Relaxed structures: Pa-3 MgSe2(110) on Fm-3m SrO(100)

2 cells of MgSe2(110) on 9 of SrO(100), with [1-1-1] along [011]; the film is strained by +3.8% and −2.1% in the plane and −0.2% along its normal. The learned potential PET-MAD placed the film on the substrate, for up to three pairs of terminations. DFT then relaxed up to 6 Å on each side of the interface, with the rest of the substrate held and the rest of the film rigid, and the same atoms of each slab alone.

The interface (32 Mg, 63 O, 64 Se and 63 Sr atoms), relaxed in r2SCAN+rVV10:
222
Lattice="-10.9224 0 0 -3.6408 -10.9224 0 0 0 50.4" pbc="T T F"
O -12.744 -9.106 7.531
O -9.103 -9.106 7.531
O -5.462 -9.106 7.531
Sr -10.923 -7.282 7.46
Sr -7.282 -7.282 7.46
Sr -3.641 -7.282 7.46
O -9.103 -5.466 7.531
O -5.462 -5.466 7.531
O -1.822 -5.466 7.531
Sr -10.923 -3.641 7.46
Sr -7.282 -3.641 7.46
Sr -3.641 -3.641 7.46
O -9.103 -1.825 7.531
O -5.462 -1.825 7.531
O -1.821 -1.825 7.531
Sr -7.282 0 7.46
Sr -3.641 0 7.46
Sr 0 0 7.46
O -10.924 -10.921 10.011
O -7.283 -10.921 10.011
O -3.642 -10.921 10.011
Sr -12.742 -9.1 10.01
Sr -9.102 -9.1 10.01
Sr -5.461 -9.1 10.01
O -10.924 -7.28 10.011
O -7.283 -7.28 10.011
O -3.642 -7.28 10.011
Sr -9.102 -5.46 10.01
Sr -5.461 -5.46 10.01
Sr -1.82 -5.46 10.01
O -10.924 -3.639 10.011
O -7.283 -3.639 10.011
O -3.642 -3.639 10.011
Sr -9.102 -1.819 10.01
Sr -5.461 -1.819 10.01
Sr -1.82 -1.819 10.01
O -12.743 -9.102 12.592
O -9.102 -9.102 12.592
O -5.461 -9.102 12.592
Sr -10.922 -7.282 12.592
Sr -7.282 -7.282 12.592
Sr -3.641 -7.282 12.592
O -9.102 -5.461 12.592
O -5.461 -5.461 12.592
O -1.82 -5.461 12.592
Sr -10.922 -3.641 12.592
Sr -7.282 -3.641 12.592
Sr -3.641 -3.641 12.592
O -9.102 -1.82 12.592
O -5.461 -1.82 12.592
O -1.82 -1.82 12.592
Sr -7.282 0 12.592
Sr -3.641 0 12.592
Sr 0 0 12.592
Sr -12.743 -9.102 15.166
Sr -9.102 -9.102 15.166
Sr -5.461 -9.102 15.166
O -10.922 -7.282 15.166
O -7.282 -7.282 15.166
O -3.641 -7.282 15.166
Sr -9.102 -5.461 15.166
Sr -5.461 -5.461 15.166
Sr -1.82 -5.461 15.166
O -10.922 -3.641 15.166
O -7.282 -3.641 15.166
O -3.641 -3.641 15.166
Sr -9.102 -1.82 15.166
Sr -5.461 -1.82 15.166
Sr -1.82 -1.82 15.166
O -7.282 0 15.166
O -3.641 0 15.166
O 0 0 15.166
O -12.743 -9.102 17.741
O -9.102 -9.102 17.741
O -5.461 -9.102 17.741
Sr -10.922 -7.282 17.741
Sr -7.282 -7.282 17.741
Sr -3.641 -7.282 17.741
O -9.102 -5.461 17.741
O -5.461 -5.461 17.741
O -1.82 -5.461 17.741
Sr -10.922 -3.641 17.741
Sr -7.282 -3.641 17.741
Sr -3.641 -3.641 17.741
O -9.102 -1.82 17.741
O -5.461 -1.82 17.741
O -1.82 -1.82 17.741
Sr -7.282 0 17.741
Sr -3.641 0 17.741
Sr 0 0 17.741
O -10.899 -10.901 20.33
Sr -12.725 -9.073 20.296
Sr -9.114 -9.08 20.288
Sr -5.465 -9.082 20.284
O -10.914 -7.279 20.34
O -7.291 -7.28 20.342
O -3.644 -7.269 20.327
Sr -9.098 -5.463 20.331
Sr -5.467 -5.466 20.315
Sr -1.817 -5.452 20.31
O -10.934 -3.616 20.349
O -7.272 -3.646 20.327
Sr -9.106 -1.835 20.289
Sr -5.458 -1.82 20.306
Sr -1.804 -1.832 20.283
O -0.02 -0.013 20.322
O -3.622 -3.624 20.356
O -3.635 -0.004 20.358
O -12.707 -9.101 22.746
O -5.471 -9.137 22.679
O -1.849 -5.421 22.735
O -9.127 -1.767 22.706
O -5.385 -1.816 22.732
Sr -14.488 -10.782 22.806
O -9.205 -8.945 22.781
O -9.069 -5.47 22.796
O -5.474 -5.449 22.849
Sr -7.26 -10.914 22.893
Sr -3.648 -7.295 22.946
Sr -11.043 -7.182 22.948
Sr -7.212 -7.24 22.935
Sr -3.702 -3.736 22.882
Sr -7.28 -3.605 22.913
O -1.824 -1.801 22.92
Sr -7.345 -0.097 22.873
Sr -10.788 -3.723 23.001
Se -9.097 -9.366 24.649
Se -1.585 -1.815 24.769
Se -3.617 -8.469 25.968
Se -9.526 -2.768 26.005
Se -5.993 -8.114 26.053
Se -7.137 -2.974 26.078
Mg -10.26 -0.195 26.424
Mg -10.43 -8.081 26.535
Mg -6.408 -5.529 26.503
Se -11.748 -5.975 26.573
Mg -3.407 -2.229 26.602
Se -4.676 -0.198 27.032
Se -11.657 -10.215 27.402
Se -4.143 -4.636 27.353
Mg -10.351 -4.311 28.111
Mg -2.72 -6.952 28.162
Mg -6.633 -9.621 28.332
Se -1.525 -2.543 28.341
Se -8.086 -5.723 28.436
Mg -6.535 -1.44 28.368
Se -8.741 -8.004 28.463
Se -0.806 -0.282 28.481
Se -12.491 -9.092 29.332
Se -5.141 -3.624 29.297
Se -5.108 -7.729 29.596
Se -8.822 -2.309 29.611
Mg -10.225 -8.243 30.647
Mg -6.543 -5.572 30.629
Se -10.85 -5.527 30.575
Se -2.3 -5.55 30.556
Mg -2.922 -2.82 30.64
Mg -10.178 -0.115 30.652
Se -5.944 -0.052 30.656
Se -3.573 -0.096 30.659
Se -4.324 -8.829 31.576
Se -7.965 -3.368 31.576
Se -7.961 -7.466 31.919
Se -0.679 -2.005 31.919
Se -12.418 -10.761 32.883
Mg -6.558 -9.634 32.882
Se -11.621 -8.502 32.884
Mg -2.918 -6.899 32.884
Se -5.137 -5.3 32.883
Mg -10.198 -4.173 32.882
Se -4.339 -3.041 32.884
Mg -6.559 -1.438 32.884
Se -8.792 -6.342 33.847
Se -1.51 -0.881 33.847
Se -8.795 -10.431 34.194
Se -12.436 -4.969 34.194
Mg -10.201 -8.264 35.157
Se -5.926 -8.254 35.154
Se -3.551 -8.286 35.153
Mg -6.557 -5.54 35.155
Se -9.566 -2.793 35.154
Se -7.192 -2.825 35.153
Mg -2.92 -2.802 35.157
Mg -10.198 -0.079 35.155
Se -11.606 -6.099 36.12
Se -4.324 -0.637 36.12
Se -11.601 -10.197 36.463
Se -4.32 -4.736 36.463
Mg -6.559 -9.63 37.428
Se -8.777 -8.03 37.427
Mg -2.917 -6.904 37.425
Se -7.98 -5.771 37.428
Mg -10.2 -4.168 37.428
Se -1.496 -2.569 37.427
Mg -6.558 -1.443 37.425
Se -0.698 -0.31 37.428
Se -12.437 -9.096 38.412
Se -5.155 -3.635 38.412
Se -5.157 -7.718 38.702
Se -8.798 -2.257 38.702
Se -10.848 -5.614 39.527
Se -3.566 -0.153 39.527
Se -9.569 -10.902 39.646
Se -2.287 -5.44 39.646
Mg -10.251 -8.264 39.813
Mg -6.491 -5.612 39.783
Mg -2.97 -2.803 39.813
Mg -10.131 -0.151 39.783
Se -4.353 -8.917 40.619
Se -7.994 -3.456 40.619
Se -8.075 -7.402 41.19
Se -0.794 -1.94 41.19
Mg -6.56 -9.716 41.615
Mg -2.927 -6.999 41.587
Mg -10.201 -4.255 41.615
Mg -6.568 -1.538 41.587
Se -12.339 -10.82 42.026
Se -5.057 -5.359 42.026
Se -11.651 -8.498 42.097
Se -4.37 -3.037 42.097
Se -9.039 -6.131 42.985
Se -1.757 -0.67 42.985

The strained slab of Pa-3 MgSe2(110) alone (32 Mg and 64 Se atoms), relaxed in r2SCAN+rVV10:
96
Lattice="-10.9224 0 0 -3.6408 -10.9224 0 0 0 32" pbc="T T F"
Se -11.195 -1.837 6.961
Se -9.002 -10.095 7.071
Se -7.373 -2.956 7.924
Se -3.641 -8.105 7.965
Se -6.034 -8.051 8.056
Mg -14.068 -10.624 8.324
Mg -2.637 -2.299 8.329
Mg -10.258 -8.235 8.46
Mg -6.439 -5.492 8.534
Se -11.643 -6.104 8.669
Se -9.596 -2.622 8.664
Se -4.402 -0.391 8.892
Se -4.105 -4.526 9.245
Se -11.658 -10.201 9.386
Mg -2.706 -6.917 10.191
Mg -6.568 -1.449 10.241
Mg -6.543 -9.502 10.321
Mg -10.453 -4.594 10.33
Se -8.723 -8.037 10.546
Se -8.069 -5.758 10.511
Se -1.445 -2.502 10.543
Se -0.757 -0.216 10.547
Se -5.118 -3.538 11.193
Se -12.463 -9.106 11.362
Se -5.072 -7.665 11.657
Se -8.792 -2.28 11.656
Se -2.311 -5.513 12.595
Se -5.938 -0.076 12.6
Se -3.564 -0.056 12.625
Mg -10.218 -8.302 12.696
Se -10.864 -5.583 12.727
Mg -6.509 -5.523 12.667
Mg -2.95 -2.756 12.698
Mg -10.152 -0.072 12.699
Se -4.311 -8.803 13.618
Se -7.952 -3.341 13.618
Se -7.947 -7.44 13.961
Se -0.666 -1.979 13.961
Se -12.405 -10.734 14.925
Mg -6.544 -9.608 14.924
Se -11.608 -8.475 14.926
Mg -2.905 -6.872 14.926
Se -5.124 -5.273 14.925
Mg -10.185 -4.147 14.924
Se -4.326 -3.014 14.926
Mg -6.546 -1.411 14.926
Se -8.779 -6.316 15.889
Se -1.497 -0.854 15.889
Se -8.782 -10.404 16.236
Se -12.423 -4.943 16.236
Se -3.538 -8.259 17.195
Mg -10.188 -8.237 17.199
Se -5.913 -8.227 17.196
Mg -6.544 -5.513 17.197
Se -9.553 -2.766 17.196
Se -7.179 -2.798 17.195
Mg -2.907 -2.776 17.199
Mg -10.185 -0.052 17.197
Se -11.592 -6.072 18.162
Se -4.311 -0.611 18.162
Se -11.588 -10.17 18.505
Se -4.307 -4.709 18.505
Mg -6.546 -9.603 19.47
Se -8.764 -8.004 19.468
Mg -2.904 -6.877 19.468
Se -7.967 -5.745 19.47
Mg -10.187 -4.142 19.47
Se -1.483 -2.542 19.468
Mg -6.544 -1.416 19.468
Se -0.685 -0.283 19.47
Se -12.424 -9.07 20.454
Se -5.142 -3.609 20.454
Se -5.144 -7.692 20.744
Se -8.785 -2.231 20.744
Se -10.835 -5.588 21.569
Se -3.553 -0.126 21.569
Se -9.556 -10.875 21.688
Se -2.274 -5.414 21.688
Mg -6.477 -5.585 21.825
Mg -10.118 -0.124 21.825
Mg -10.238 -8.237 21.855
Mg -2.957 -2.776 21.855
Se -4.34 -8.89 22.661
Se -7.981 -3.429 22.661
Se -8.062 -7.375 23.232
Se -0.781 -1.914 23.232
Mg -2.914 -6.972 23.629
Mg -6.555 -1.511 23.629
Mg -6.547 -9.689 23.657
Mg -10.188 -4.228 23.657
Se -12.325 -10.793 24.068
Se -11.638 -8.472 24.139
Se -5.044 -5.332 24.068
Se -4.357 -3.01 24.139
Se -9.026 -6.105 25.027
Se -1.744 -0.644 25.027
